Relaxed structures from a DFT study of the C40 TaSi2(0001) / 3.4 O atoms per nm² / C40 TaSi2(0001) junction

They can include metastable forms and reference structures, such as a clean host or a free molecule. Learned potentials proposed many of the starting structures, and made any amorphous part.

The stack (2 O, 60 Si and 30 Ta atoms), relaxed in r2SCAN under constraints:
92
Lattice="8.2734 0 0 -4.1367 7.1649 0 0 0 34" pbc="T T F"
Si 0.758 1.194 6.5
Si 3.379 1.194 6.5
Ta 6.205 1.194 6.5
Si -0.758 3.582 6.5
Ta 2.068 3.582 6.5
Si 4.894 3.582 6.5
Ta -2.068 5.971 6.5
Si 0.758 5.971 6.5
Si 3.379 5.971 6.5
Ta 4.137 0 8.686
Si 1.413 0.059 8.686
Si 2.724 2.329 8.686
Ta 0 2.388 8.686
Si 5.55 2.447 8.686
Si -1.413 4.718 8.686
Si 1.413 4.836 8.686
Ta 4.137 4.777 8.686
Si 2.724 7.106 8.686
Si 2.722 0.053 10.863
Si 1.418 2.336 10.861
Ta 4.138 2.388 10.873
Si 6.853 2.434 10.868
Si -2.721 4.721 10.867
Ta -0.002 4.774 10.877
Si 2.716 4.829 10.868
Si 1.416 7.105 10.877
Ta -4.135 7.163 10.874
Si 0.735 1.213 13.047
Si 3.375 1.199 13.042
Si -0.748 3.572 13.045
Ta 6.195 1.176 13.076
Ta 2.073 3.575 13.059
Si 4.888 3.588 13.062
Si 3.397 5.949 13.059
Ta -2.082 5.973 13.051
Si 0.744 5.954 13.067
Si 1.346 0.121 15.192
Ta 4.196 0.092 15.189
Si -1.537 4.635 15.21
Si 2.788 7.089 15.247
Si 2.728 2.329 15.264
Ta -0.017 2.433 15.28
Si 5.526 2.404 15.287
Ta 4.145 4.745 15.289
Si 1.479 4.797 15.253
O -0.935 5.83 16.363
Si 1.569 7.117 17.398
Si 2.672 0.034 17.497
Si 1.414 2.218 17.499
Ta 4.095 2.229 17.5
Si 6.812 2.346 17.488
Ta 0.113 4.468 17.496
Si 2.738 4.772 17.512
Ta -4.076 7.067 17.49
Si 5.364 4.532 17.601
O -0.546 6.06 18.625
Si 0.659 1.129 19.731
Ta 6.132 1.113 19.706
Si -0.852 3.454 19.744
Si 4.778 3.458 19.749
Ta 1.943 3.561 19.719
Si 3.334 5.916 19.712
Si 3.267 1.23 19.804
Ta -2.272 5.904 19.808
Si 0.793 5.973 19.784
Ta -0.088 2.322 21.935
Si 2.623 2.307 21.949
Si 5.471 2.358 21.939
Si -1.488 4.668 21.936
Ta 4.067 4.72 21.922
Ta -0.087 7.12 21.942
Si 2.624 7.061 21.937
Si 1.32 0.003 21.955
Si 1.327 4.76 21.952
Si 1.323 2.268 24.121
Ta 4.047 2.328 24.121
Si 6.77 2.387 24.121
Ta -0.09 4.716 24.121
Si 5.46 4.657 24.121
Si 2.634 4.775 24.121
Si 1.323 7.045 24.121
Ta 4.047 7.104 24.121
Si -1.503 7.163 24.121
Si 0.668 1.133 26.307
Si 3.289 1.133 26.307
Ta 6.115 1.133 26.307
Si -0.848 3.522 26.307
Ta 1.978 3.522 26.307
Si 4.804 3.522 26.307
Ta -2.158 5.91 26.307
Si 0.668 5.91 26.307
Si 3.289 5.91 26.307

The stack (2 O, 60 Si and 30 Ta atoms), relaxed in r2SCAN under constraints:
92
Lattice="8.2734 0 0 -4.1367 7.1649 0 0 0 34" pbc="T T F"
Si 0.758 1.194 6.5
Si 3.379 1.194 6.5
Ta 6.205 1.194 6.5
Si -0.758 3.582 6.5
Ta 2.068 3.582 6.5
Si 4.894 3.582 6.5
Ta -2.068 5.971 6.5
Si 0.758 5.971 6.5
Si 3.379 5.971 6.5
Ta 4.137 0 8.686
Si 1.413 0.059 8.686
Si 2.724 2.329 8.686
Ta 0 2.388 8.686
Si 5.55 2.447 8.686
Si -1.413 4.718 8.686
Si 1.413 4.836 8.686
Ta 4.137 4.777 8.686
Si 2.724 7.106 8.686
Ta -0.002 0.005 10.875
Si 2.712 0.036 10.861
Si 1.413 2.328 10.853
Ta 4.138 2.386 10.87
Si 6.853 2.436 10.886
Si -2.72 4.723 10.874
Ta 0.001 4.779 10.871
Si 2.72 4.849 10.861
Si 1.43 7.131 10.868
Si 3.382 1.166 13.031
Si -0.759 3.562 13.045
Ta 2.098 3.592 12.998
Si 0.717 6.022 13.045
Si 0.799 1.182 13.059
Ta 6.218 1.198 13.101
Si 4.879 3.599 13.078
Ta -2.055 5.95 13.086
Si 3.409 5.964 13.073
Si 2.992 2.427 15.132
Si 1.567 5.05 15.071
Ta -0.062 2.285 15.181
Ta 4.128 0.122 15.331
Si -1.457 4.848 15.334
Si -2.752 7.158 15.299
Si 6.85 0.01 15.362
Si 5.595 2.505 15.366
Ta 4.122 4.793 15.363
O 0.182 4.292 15.745
O 1.704 2.602 16.227
Ta 8.267 0.006 17.57
Si 2.709 0.078 17.552
Ta 4.211 2.388 17.621
Si -1.364 2.458 17.604
Si -2.707 4.71 17.564
Si 2.729 4.869 17.602
Si 1.407 7.11 17.56
Si 1.316 2.241 17.823
Ta -0.045 4.839 17.777
Si 3.359 1.219 19.801
Ta 6.173 1.22 19.785
Ta 2.046 3.609 19.8
Si 4.874 3.607 19.808
Ta -2.073 5.985 19.787
Si 0.762 6.012 19.849
Si 3.366 5.987 19.788
Si 0.69 1.137 19.891
Si -0.79 3.603 19.862
Ta 4.12 0.032 22.008
Si 1.41 0.055 22.022
Ta -0.016 2.409 22.024
Si 2.704 2.36 22.002
Si 5.532 2.461 21.998
Si -1.439 4.755 22.011
Ta 4.115 4.8 22.002
Si 1.397 4.851 22.013
Si 2.704 7.139 22.011
Ta 8.256 0.024 24.195
Si 2.706 0.083 24.195
Si 1.395 2.353 24.195
Ta 4.119 2.412 24.195
Si 6.843 2.472 24.195
Si 5.532 4.742 24.195
Ta -0.018 4.801 24.195
Si 2.706 4.86 24.195
Si 1.395 7.13 24.195
Si 0.74 1.218 26.381
Si 3.361 1.218 26.381
Ta 6.187 1.218 26.381
Si -0.776 3.607 26.381
Ta 2.051 3.607 26.381
Si 4.877 3.607 26.381
Ta -2.086 5.995 26.381
Si 0.74 5.995 26.381
Si 3.361 5.995 26.381

The stack (2 O, 62 Si and 31 Ta atoms), relaxed in r2SCAN under constraints:
95
Lattice="8.2734 0 0 -4.1367 7.1649 0 0 0 34" pbc="T T F"
Si 0.758 1.194 6.5
Si 3.379 1.194 6.5
Ta 6.205 1.194 6.5
Si -0.758 3.582 6.5
Ta 2.068 3.582 6.5
Si 4.894 3.582 6.5
Ta -2.068 5.971 6.5
Si 0.758 5.971 6.5
Si 3.379 5.971 6.5
Ta 4.137 0 8.686
Si 1.413 0.059 8.686
Si 2.724 2.329 8.686
Ta 0 2.388 8.686
Si 5.55 2.447 8.686
Si -1.413 4.718 8.686
Si 1.413 4.836 8.686
Ta 4.137 4.777 8.686
Si 2.724 7.106 8.686
Ta 0 0 10.872
Si 2.718 0.046 10.863
Si 1.405 2.327 10.868
Si -1.411 2.448 10.876
Ta 4.139 2.386 10.877
Si 5.548 4.717 10.876
Ta -0.003 4.779 10.877
Si 2.732 4.838 10.868
Si 1.419 7.119 10.863
Ta 2.068 3.583 13.019
Si 0.755 1.205 13.092
Si 3.375 1.167 13.06
Ta 6.216 1.183 13.058
Si -0.768 3.584 13.088
Si 4.905 3.581 13.088
Ta -2.079 5.982 13.058
Si 0.762 5.998 13.06
Si 3.382 5.96 13.092
Si 2.829 2.339 15.226
Si 1.307 4.825 15.226
Ta 4.137 0 15.281
Ta 0.033 2.447 15.33
Si 5.524 2.364 15.288
Ta 4.104 4.718 15.33
Si -1.387 4.801 15.288
Si 6.954 0.072 15.383
Si -2.817 7.093 15.384
Si 2.63 0.871 17.315
O 0.144 2.638 17.301
Ta 2.068 3.582 17.346
O 3.993 4.526 17.301
Si 1.507 6.293 17.315
Si 6.908 0.096 19.196
Si -2.771 7.068 19.196
Ta -0.021 2.446 19.29
Si 5.546 2.362 19.311
Ta 4.157 4.718 19.29
Si -1.41 4.801 19.311
Ta 4.136 0 19.375
Si 2.962 2.322 19.355
Si 1.174 4.842 19.355
Ta 2.052 1.186 21.485
Si 4.938 1.2 21.501
Si 7.53 1.211 21.507
Si 0.748 3.562 21.508
Si 3.389 3.602 21.508
Si -3.393 5.953 21.507
Si -0.802 5.964 21.501
Ta 2.085 5.977 21.485
Ta -2.069 3.582 21.567
Ta 0 -0.001 23.708
Si 5.549 0.045 23.694
Si 6.86 2.319 23.713
Si 1.418 2.439 23.698
Ta 4.137 2.386 23.7
Si 2.718 4.725 23.698
Si -2.724 4.844 23.713
Ta 0 4.778 23.7
Si -1.413 7.119 23.694
Ta 4.136 -0.001 25.89
Si 6.86 0.059 25.89
Si 5.55 2.329 25.89
Ta 0 2.388 25.89
Si 2.723 2.447 25.89
Si 1.413 4.717 25.89
Si -1.413 4.835 25.89
Ta 4.136 4.776 25.89
Si -2.724 7.105 25.89
Ta 2.068 1.194 28.076
Si 4.894 1.194 28.076
Si 7.515 1.194 28.076
Ta -2.069 3.582 28.076
Si 0.758 3.582 28.076
Si 3.379 3.582 28.076
Si -3.379 5.97 28.076
Si -0.758 5.97 28.076
Ta 2.068 5.97 28.076

One of the parted halves (2 O, 29 Si and 15 Ta atoms), relaxed in r2SCAN with the first 18 atoms held:
46
Lattice="8.2734 0 0 -4.1367 7.1649 0 0 0 34" pbc="T T F"
Si 0.758 1.194 6.5
Si 3.379 1.194 6.5
Ta 6.205 1.194 6.5
Si -0.758 3.582 6.5
Ta 2.068 3.582 6.5
Si 4.894 3.582 6.5
Ta -2.068 5.971 6.5
Si 0.758 5.971 6.5
Si 3.379 5.971 6.5
Ta 4.137 0 8.686
Si 1.413 0.059 8.686
Si 2.724 2.329 8.686
Ta 0 2.388 8.686
Si 5.55 2.447 8.686
Si -1.413 4.718 8.686
Si 1.413 4.836 8.686
Ta 4.137 4.777 8.686
Si 2.724 7.106 8.686
Si 1.409 2.322 10.847
Si 2.722 4.842 10.847
Si 2.734 0.051 10.893
Ta 4.14 2.392 10.867
Si 6.861 2.43 10.925
Si -2.719 4.717 10.892
Ta 0.003 4.759 10.878
Si 1.403 7.107 10.921
Ta -4.129 7.16 10.864
Si 0.758 1.201 13.039
Ta 2.053 3.595 12.974
Si 3.363 5.964 13.019
Si 3.36 1.226 13.075
Si 4.916 3.62 13.092
Si 0.686 5.922 13.127
Ta -2.085 5.98 13.051
Ta 6.142 1.184 13.163
Si -0.787 3.609 13.178
Si 1.284 0.062 15.178
Ta 4.327 0.219 15.191
Ta 0.039 2.378 15.246
Si 2.68 2.392 15.211
Ta 4.119 4.689 15.211
Si 1.313 4.737 15.272
Si 2.762 6.875 15.256
Si 5.536 2.194 16.312
O 5.014 3.735 16.628
O -1.148 2.355 16.756

One of the parted halves (31 Si and 15 Ta atoms), relaxed in r2SCAN with the first 18 atoms held:
46
Lattice="8.2734 0 0 -4.1367 7.1649 0 0 0 34" pbc="T T F"
Si 5.551 0.042 24.16
Ta 0.001 0.101 24.16
Si 2.725 0.16 24.16
Si 1.414 2.43 24.16
Si -1.412 2.548 24.16
Ta 4.138 2.489 24.16
Si -2.723 4.818 24.16
Ta 0.001 4.877 24.16
Si 2.725 4.936 24.16
Si 0.759 1.295 26.346
Si 3.38 1.295 26.346
Ta 6.206 1.295 26.346
Si -0.757 3.683 26.346
Ta 2.069 3.683 26.346
Si 4.895 3.683 26.346
Ta -2.067 6.071 26.346
Si 0.759 6.071 26.346
Si 3.38 6.071 26.346
Si -2.068 3.683 15.903
Si 2.69 0.244 17.534
Si -1.207 2.319 17.51
Si 1.364 2.484 17.54
Si 2.773 4.881 17.54
Si 5.344 5.047 17.509
Si 1.448 7.119 17.533
Ta 4.126 2.54 17.621
Ta 0.01 4.825 17.622
Ta 0 0.1 17.733
Si -0.772 3.676 19.739
Si 4.909 3.689 19.738
Si 0.798 1.301 19.789
Si 3.383 1.308 19.75
Ta 6.189 1.296 19.787
Ta 2.069 3.682 19.815
Ta -2.052 6.068 19.788
Si 0.755 6.056 19.75
Si 3.339 6.063 19.788
Si 6.866 0.046 21.967
Ta 4.137 0.1 21.959
Si 1.408 0.154 21.967
Si 2.732 2.429 21.975
Ta 0 2.492 21.969
Si 5.542 2.547 21.964
Si -1.404 4.818 21.964
Si 1.407 4.936 21.975
Ta 4.138 4.873 21.969

One of the parted halves (2 O, 30 Si and 15 Ta atoms), relaxed in r2SCAN with the first 18 atoms held:
47
Lattice="8.2734 0 0 -4.1367 7.1649 0 0 0 34" pbc="T T F"
Si 5.551 0.042 24.16
Ta 0.001 0.101 24.16
Si 2.725 0.16 24.16
Si 1.414 2.43 24.16
Si -1.412 2.548 24.16
Ta 4.138 2.489 24.16
Si -2.723 4.818 24.16
Ta 0.001 4.877 24.16
Si 2.725 4.936 24.16
Si 0.759 1.295 26.346
Si 3.38 1.295 26.346
Ta 6.206 1.295 26.346
Si -0.757 3.683 26.346
Ta 2.069 3.683 26.346
Si 4.895 3.683 26.346
Ta -2.067 6.071 26.346
Si 0.759 6.071 26.346
Si 3.38 6.071 26.346
O -0.322 1.578 16.395
O 5.629 2.94 16.425
Si 1.737 3.142 17.093
Si -2.345 5.513 17.064
Si -1.169 2.773 17.201
Ta 0.045 0.098 17.604
Si 2.957 0.254 17.578
Ta 4.14 2.53 17.607
Si 2.857 5.074 17.578
Si 5.491 0.05 17.703
Ta 0.074 4.976 17.743
Si 0.78 1.295 19.735
Si -0.766 3.656 19.713
Si 3.368 1.312 19.801
Ta 6.242 1.301 19.79
Ta 2.055 3.679 19.785
Si 4.904 3.676 19.756
Ta -2.029 6.058 19.769
Si 0.808 6.101 19.85
Si 3.43 6.067 19.8
Si 1.409 0.14 21.943
Si 6.865 0.036 21.967
Ta 4.134 0.103 21.986
Si 2.712 2.443 21.976
Ta -0.009 2.478 21.959
Si 5.54 2.539 21.956
Si -1.404 4.814 21.959
Si 1.417 4.914 21.979
Ta 4.134 4.862 21.982

One of the parted halves (2 O, 30 Si and 15 Ta atoms), relaxed in r2SCAN with the first 18 atoms held:
47
Lattice="8.2734 0 0 -4.1367 7.1649 0 0 0 34" pbc="T T F"
Si 0.758 1.194 6.5
Si 3.379 1.194 6.5
Ta 6.205 1.194 6.5
Si -0.758 3.582 6.5
Ta 2.068 3.582 6.5
Si 4.894 3.582 6.5
Ta -2.068 5.971 6.5
Si 0.758 5.971 6.5
Si 3.379 5.971 6.5
Ta 4.137 0 8.686
Si 1.413 0.059 8.686
Si 2.724 2.329 8.686
Ta 0 2.388 8.686
Si 5.55 2.447 8.686
Si -1.413 4.718 8.686
Si 1.413 4.836 8.686
Ta 4.137 4.777 8.686
Si 2.724 7.106 8.686
Si 2.715 0.037 10.863
Si -1.414 2.449 10.869
Si 1.42 2.361 10.888
Ta 4.136 2.378 10.868
Si -2.724 4.728 10.878
Ta -0.002 4.791 10.872
Si 2.72 4.799 10.877
Si 1.409 7.109 10.883
Ta -4.132 7.161 10.869
Si 3.367 1.143 13.032
Ta 6.236 1.18 13.04
Si 4.947 3.533 13.028
Si -0.717 3.584 13.035
Si 0.757 1.236 13.057
Ta 2.087 3.568 13.147
Si 3.319 5.939 13.05
Ta -2.138 6.013 13.068
Si 0.763 5.989 13.091
Si 7.93 0.148 15.038
Ta 4.251 4.71 15.126
Si 3.226 2.312 15.193
Si -1.347 4.649 15.161
Si 5.709 2.424 15.279
Ta 0.184 2.629 15.28
Ta 0.027 7.056 15.273
Si -2.376 6.564 15.91
Si 1.979 4.799 16.229
O 1.191 6.207 16.576
O 1.052 3.532 16.775

One of the parted halves (30 Si and 15 Ta atoms), relaxed in r2SCAN with the first 18 atoms held:
45
Lattice="8.2734 0 0 -4.1367 7.1649 0 0 0 34" pbc="T T F"
Si 5.551 0.042 24.16
Ta 0.001 0.101 24.16
Si 2.725 0.16 24.16
Si 1.414 2.43 24.16
Si -1.412 2.548 24.16
Ta 4.138 2.489 24.16
Si -2.723 4.818 24.16
Ta 0.001 4.877 24.16
Si 2.725 4.936 24.16
Si 0.759 1.295 26.346
Si 3.38 1.295 26.346
Ta 6.206 1.295 26.346
Si -0.757 3.683 26.346
Ta 2.069 3.683 26.346
Si 4.895 3.683 26.346
Ta -2.067 6.071 26.346
Si 0.759 6.071 26.346
Si 3.38 6.071 26.346
Si 2.782 0.059 17.501
Si 5.494 0.148 17.501
Si -1.327 2.437 17.509
Si 1.356 2.517 17.503
Si 2.794 4.837 17.504
Si -2.815 4.924 17.509
Ta 0.002 0.097 17.679
Ta 4.138 2.492 17.679
Ta 0.003 4.87 17.677
Si 0.774 1.293 19.762
Si 3.363 1.295 19.758
Ta 6.203 1.295 19.793
Si -0.773 3.683 19.76
Ta 2.066 3.683 19.788
Si 4.91 3.682 19.762
Ta -2.066 6.07 19.79
Si 0.772 6.071 19.757
Si 3.362 6.071 19.762
Si 6.869 0.046 21.968
Ta 4.138 0.101 21.968
Si 1.406 0.154 21.968
Si 2.733 2.435 21.967
Ta 0.001 2.488 21.969
Si 5.542 2.544 21.968
Si -1.403 4.823 21.968
Si 1.405 4.931 21.967
Ta 4.137 4.878 21.97

One of the parted halves (24 Si and 12 Ta atoms), relaxed in r2SCAN with the first 18 atoms held:
36
Lattice="8.2734 0 0 -4.1367 7.1649 0 0 0 34" pbc="T T F"
Si 0.758 1.194 6.5
Si 3.379 1.194 6.5
Ta 6.205 1.194 6.5
Si -0.758 3.582 6.5
Ta 2.068 3.582 6.5
Si 4.894 3.582 6.5
Ta -2.068 5.971 6.5
Si 0.758 5.971 6.5
Si 3.379 5.971 6.5
Ta 4.137 0 8.686
Si 1.413 0.059 8.686
Si 2.724 2.329 8.686
Ta 0 2.388 8.686
Si 5.55 2.447 8.686
Si -1.413 4.718 8.686
Si 1.413 4.836 8.686
Ta 4.137 4.777 8.686
Si 2.724 7.106 8.686
Ta -0.003 0.01 10.853
Si 2.708 0.069 10.884
Si 1.427 2.335 10.889
Ta 4.134 2.398 10.858
Si 6.846 2.456 10.887
Si -2.709 4.722 10.886
Ta -0.001 4.784 10.856
Si 2.709 4.845 10.888
Si 1.429 7.11 10.886
Ta 6.215 1.194 12.985
Ta 2.085 3.583 12.987
Ta -2.052 5.971 12.983
Si 0.659 1.19 13.14
Si 3.504 1.181 13.138
Si -0.65 3.59 13.141
Si 4.806 3.588 13.141
Si 0.643 5.986 13.139
Si 3.512 5.97 13.138

One of the parted halves (2 O, 36 Si and 18 Ta atoms), relaxed in r2SCAN with the first 18 atoms held:
56
Lattice="8.2734 0 0 -4.1367 7.1649 0 0 0 34" pbc="T T F"
Si 5.551 0.042 24.16
Ta 0.001 0.101 24.16
Si 2.725 0.16 24.16
Si 1.414 2.43 24.16
Si -1.412 2.548 24.16
Ta 4.138 2.489 24.16
Si -2.723 4.818 24.16
Ta 0.001 4.877 24.16
Si 2.725 4.936 24.16
Si 0.759 1.295 26.346
Si 3.38 1.295 26.346
Ta 6.206 1.295 26.346
Si -0.757 3.683 26.346
Ta 2.069 3.683 26.346
Si 4.895 3.683 26.346
Ta -2.067 6.071 26.346
Si 0.759 6.071 26.346
Si 3.38 6.071 26.346
O 2.996 1.163 14.235
O 3.017 3.852 14.209
Si 0.617 0.138 14.875
Si 0.621 4.86 14.901
Si 2.403 2.523 15.016
Ta 4.094 0.081 15.423
Si 6.661 0.183 15.394
Si -1.609 4.86 15.392
Ta 4.109 4.914 15.418
Si 5.57 2.485 15.51
Ta -0.127 2.501 15.556
Si 1.434 2.43 17.527
Si 2.705 4.95 17.547
Si 5.534 0.023 17.613
Ta -0.015 0.138 17.585
Si 2.715 0.164 17.568
Ta 4.107 2.511 17.599
Si -2.752 4.863 17.613
Ta 0.002 4.863 17.595
Si -1.47 2.567 17.661
Si 0.753 1.305 19.769
Si 3.383 1.282 19.763
Ta 6.201 1.286 19.799
Si -0.743 3.689 19.79
Ta 2.078 3.675 19.77
Si 4.897 3.69 19.775
Ta -2.056 6.072 19.795
Si 0.751 6.054 19.785
Si 3.391 6.068 19.751
Si 6.859 0.037 21.974
Ta 4.136 0.098 21.971
Si 1.414 0.158 21.972
Si 2.723 2.433 21.969
Ta -0.001 2.485 21.977
Si 5.549 2.545 21.976
Si -1.417 4.821 21.979
Si 1.42 4.924 21.971
Ta 4.132 4.875 21.973

One of the parted halves (30 Si and 15 Ta atoms), relaxed in r2SCAN with the first 18 atoms held:
45
Lattice="8.2734 0 0 -4.1367 7.1649 0 0 0 34" pbc="T T F"
Si 0.758 1.194 6.5
Si 3.379 1.194 6.5
Ta 6.205 1.194 6.5
Si -0.758 3.582 6.5
Ta 2.068 3.582 6.5
Si 4.894 3.582 6.5
Ta -2.068 5.971 6.5
Si 0.758 5.971 6.5
Si 3.379 5.971 6.5
Ta 4.137 0 8.686
Si 1.413 0.059 8.686
Si 2.724 2.329 8.686
Ta 0 2.388 8.686
Si 5.55 2.447 8.686
Si -1.413 4.718 8.686
Si 1.413 4.836 8.686
Ta 4.137 4.777 8.686
Si 2.724 7.106 8.686
Si 2.733 0.054 10.877
Si 1.405 2.333 10.877
Si -1.405 2.441 10.879
Ta 4.137 2.389 10.877
Si 5.542 4.723 10.878
Ta 0 4.775 10.878
Si 2.732 4.83 10.877
Si 1.405 7.11 10.879
Ta -4.136 7.164 10.876
Si 0.775 1.193 13.084
Si 3.365 1.193 13.084
Ta 6.205 1.192 13.058
Si -0.772 3.58 13.088
Ta 2.068 3.58 13.053
Si 4.913 3.582 13.085
Ta -2.063 5.971 13.055
Si 0.774 5.969 13.088
Si 3.364 5.968 13.083
Ta 4.138 0.002 15.166
Ta 0 2.379 15.168
Ta 4.138 4.777 15.167
Si 6.935 0.034 15.34
Si 2.812 2.437 15.336
Si 5.496 2.355 15.345
Si 1.35 4.725 15.344
Si -1.362 4.816 15.346
Si -2.812 7.115 15.337

One of the parted halves (2 O, 30 Si and 15 Ta atoms), relaxed in r2SCAN with the first 18 atoms held:
47
Lattice="8.2734 0 0 -4.1367 7.1649 0 0 0 34" pbc="T T F"
Si 5.551 0.042 24.16
Ta 0.001 0.101 24.16
Si 2.725 0.16 24.16
Si 1.414 2.43 24.16
Si -1.412 2.548 24.16
Ta 4.138 2.489 24.16
Si -2.723 4.818 24.16
Ta 0.001 4.877 24.16
Si 2.725 4.936 24.16
Si 0.759 1.295 26.346
Si 3.38 1.295 26.346
Ta 6.206 1.295 26.346
Si -0.757 3.683 26.346
Ta 2.069 3.683 26.346
Si 4.895 3.683 26.346
Ta -2.067 6.071 26.346
Si 0.759 6.071 26.346
Si 3.38 6.071 26.346
O -0.318 1.58 16.395
O 5.63 2.939 16.423
Si 1.737 3.144 17.092
Si -2.343 5.516 17.063
Si -1.168 2.773 17.202
Ta 0.045 0.1 17.604
Si 2.959 0.255 17.578
Ta 4.141 2.532 17.606
Si 2.86 5.074 17.58
Si 5.494 0.049 17.701
Ta 0.075 4.977 17.743
Si 0.781 1.297 19.735
Si -0.764 3.658 19.714
Si 3.37 1.314 19.801
Ta 6.244 1.303 19.789
Ta 2.056 3.681 19.786
Si 4.905 3.678 19.755
Ta -2.029 6.06 19.769
Si 0.809 6.103 19.849
Si 3.431 6.069 19.8
Si 1.41 0.141 21.943
Si 6.866 0.037 21.967
Ta 4.134 0.104 21.985
Si 2.712 2.444 21.976
Ta -0.008 2.479 21.959
Si 5.541 2.54 21.955
Si -1.404 4.816 21.959
Si 1.418 4.915 21.979
Ta 4.135 4.863 21.983

One of the parted halves (2 O, 24 Si and 12 Ta atoms), relaxed in r2SCAN with the first 18 atoms held:
38
Lattice="8.2734 0 0 -4.1367 7.1649 0 0 0 34" pbc="T T F"
Si 0.758 1.194 6.5
Si 3.379 1.194 6.5
Ta 6.205 1.194 6.5
Si -0.758 3.582 6.5
Ta 2.068 3.582 6.5
Si 4.894 3.582 6.5
Ta -2.068 5.971 6.5
Si 0.758 5.971 6.5
Si 3.379 5.971 6.5
Ta 4.137 0 8.686
Si 1.413 0.059 8.686
Si 2.724 2.329 8.686
Ta 0 2.388 8.686
Si 5.55 2.447 8.686
Si -1.413 4.718 8.686
Si 1.413 4.836 8.686
Ta 4.137 4.777 8.686
Si 2.724 7.106 8.686
Si 2.728 4.892 10.811
Si 1.398 7.162 10.849
Ta -0.006 0.042 10.865
Si 2.711 0.064 10.887
Si 1.403 2.322 10.93
Ta 4.116 2.421 10.871
Si 6.844 2.467 10.904
Si -2.698 4.728 10.857
Ta 0.006 4.77 10.867
Ta 2.114 3.706 12.915
Ta 6.179 1.241 13.048
Si 3.426 5.927 12.959
Ta -2.035 6.001 13.049
Si 4.858 3.834 13.075
Si 0.815 6.164 13.073
Si 0.824 1.527 13.449
Si 3.787 1.873 13.577
Si -0.302 4.229 13.564
O 1.713 0.335 14.226
O -0.632 1.662 14.262

One of the parted halves (36 Si and 18 Ta atoms), relaxed in r2SCAN with the first 18 atoms held:
54
Lattice="8.2734 0 0 -4.1367 7.1649 0 0 0 34" pbc="T T F"
Si 5.551 0.042 24.16
Ta 0.001 0.101 24.16
Si 2.725 0.16 24.16
Si 1.414 2.43 24.16
Si -1.412 2.548 24.16
Ta 4.138 2.489 24.16
Si -2.723 4.818 24.16
Ta 0.001 4.877 24.16
Si 2.725 4.936 24.16
Si 0.759 1.295 26.346
Si 3.38 1.295 26.346
Ta 6.206 1.295 26.346
Si -0.757 3.683 26.346
Ta 2.069 3.683 26.346
Si 4.895 3.683 26.346
Ta -2.067 6.071 26.346
Si 0.759 6.071 26.346
Si 3.38 6.071 26.346
Si 1.328 0.063 15.31
Si 6.935 0.156 15.316
Si 5.48 2.44 15.317
Si 2.808 2.544 15.31
Si 1.339 4.826 15.314
Si -1.344 4.944 15.317
Ta 4.138 0.108 15.486
Ta -0.002 2.495 15.487
Ta 4.137 4.885 15.491
Si 5.555 0.032 17.572
Ta 0 0.101 17.612
Si 2.718 0.174 17.57
Si 1.419 2.42 17.57
Ta 4.138 2.491 17.611
Si -1.418 2.562 17.573
Si -2.718 4.809 17.573
Ta 0 4.878 17.61
Si 2.718 4.95 17.573
Si 0.753 1.308 19.777
Si 3.384 1.285 19.777
Ta 6.205 1.296 19.78
Si -0.752 3.674 19.777
Ta 2.068 3.684 19.78
Si 4.889 3.696 19.778
Ta -2.068 6.074 19.78
Si 0.752 6.085 19.777
Si 3.384 6.061 19.778
Si 6.86 0.049 21.972
Ta 4.137 0.102 21.974
Si 1.415 0.156 21.971
Si 2.723 2.437 21.971
Ta 0.001 2.49 21.974
Si 5.552 2.544 21.972
Si -1.413 4.825 21.971
Si 1.415 4.932 21.971
Ta 4.137 4.879 21.974
